Relaxed point defects in Hg3ZnSe4 (I-42m)

Each is one defect in a periodic cell, named by the atoms that it adds and removes. Nearby atoms may have rearranged, and its site needn't be the most stable one. Unless it was free, the lattice is the bulk crystal's, which may come from another functional.

One interstitial Ne atom (Hg24NeSe32Zn8), relaxed in r2SCAN+rVV10 with the lattice free:
65
Lattice="-12.0535 -0.004 0.0055 6.0192 -6.0192 12.0187 24.0959 0.019 24.0373" pbc="T T T"
Hg -3.154 -0.124 2.911
Hg -9.033 -0.009 3.016
Se -7.429 -1.416 4.602
Se -1.422 -1.425 4.57
Hg -2.998 -3.004 6.008
Zn 0.028 -0.017 6.011
Se -4.605 -1.414 7.435
Se 1.427 -1.415 7.432
Hg -5.997 -3.013 9.022
Hg 0.018 -3.017 9.017
Hg -2.997 -0.028 9.032
Hg 3.028 -0.007 9.017
Se -4.429 -4.418 10.641
Se 1.621 -4.422 10.6
Se -1.57 -1.607 10.612
Se 4.433 -1.609 10.6
Hg -0.054 -5.959 11.977
Zn -2.989 -3.011 12.027
Zn 3.034 -3.022 12.039
Hg 0.015 -0.003 12.047
Hg 5.989 -5.978 12.079
Se 7.691 -1.486 13.365
Se -1.594 -4.401 13.474
Se 4.416 -4.404 13.489
Se 1.613 -1.602 13.455
Hg 6.155 -2.854 14.929
Hg 0.065 -3.043 15.071
Hg 3.054 -0.053 15.071
Ne 4.456 -4.445 16.498
Se 7.456 -4.585 16.588
Se 10.658 -1.418 16.617
Se 1.449 -4.612 16.664
Se 4.624 -1.438 16.664
Zn 0.002 -6.009 18.029
Hg 9.035 -3.01 18.026
Zn 6.021 0.01 18.029
Hg 14.978 -2.909 18.275
Se 4.623 -4.611 19.497
Se 10.638 -4.605 19.454
Se 7.445 -1.403 19.453
Se 13.383 -1.314 19.549
Hg 9.044 -0.011 21.041
Hg 6.059 -3.011 21.051
Hg 12.004 -3.029 21.081
Se 7.638 -4.437 22.63
Se 13.665 -4.411 22.612
Se 16.48 -1.596 22.612
Se 10.449 -1.579 22.66
Hg 11.99 -5.954 23.996
Zn 9.042 -3.019 24.046
Zn 15.055 -2.986 24.042
Se 16.476 -4.407 25.448
Se 19.574 -1.641 25.384
Se 10.432 -4.414 25.493
Se 13.647 -1.578 25.459
Hg 15.108 -5.985 27.088
Hg 12.059 -2.993 27.053
Hg 18.054 -3.039 27.088
Se 13.466 -4.597 28.64
Se 19.506 -4.609 28.636
Zn 18.044 -5.975 30.038
Hg 15.066 -2.997 30.049
Se 16.652 -4.583 31.488
Se 22.693 -4.588 31.472
Hg 21.117 -5.954 33.1
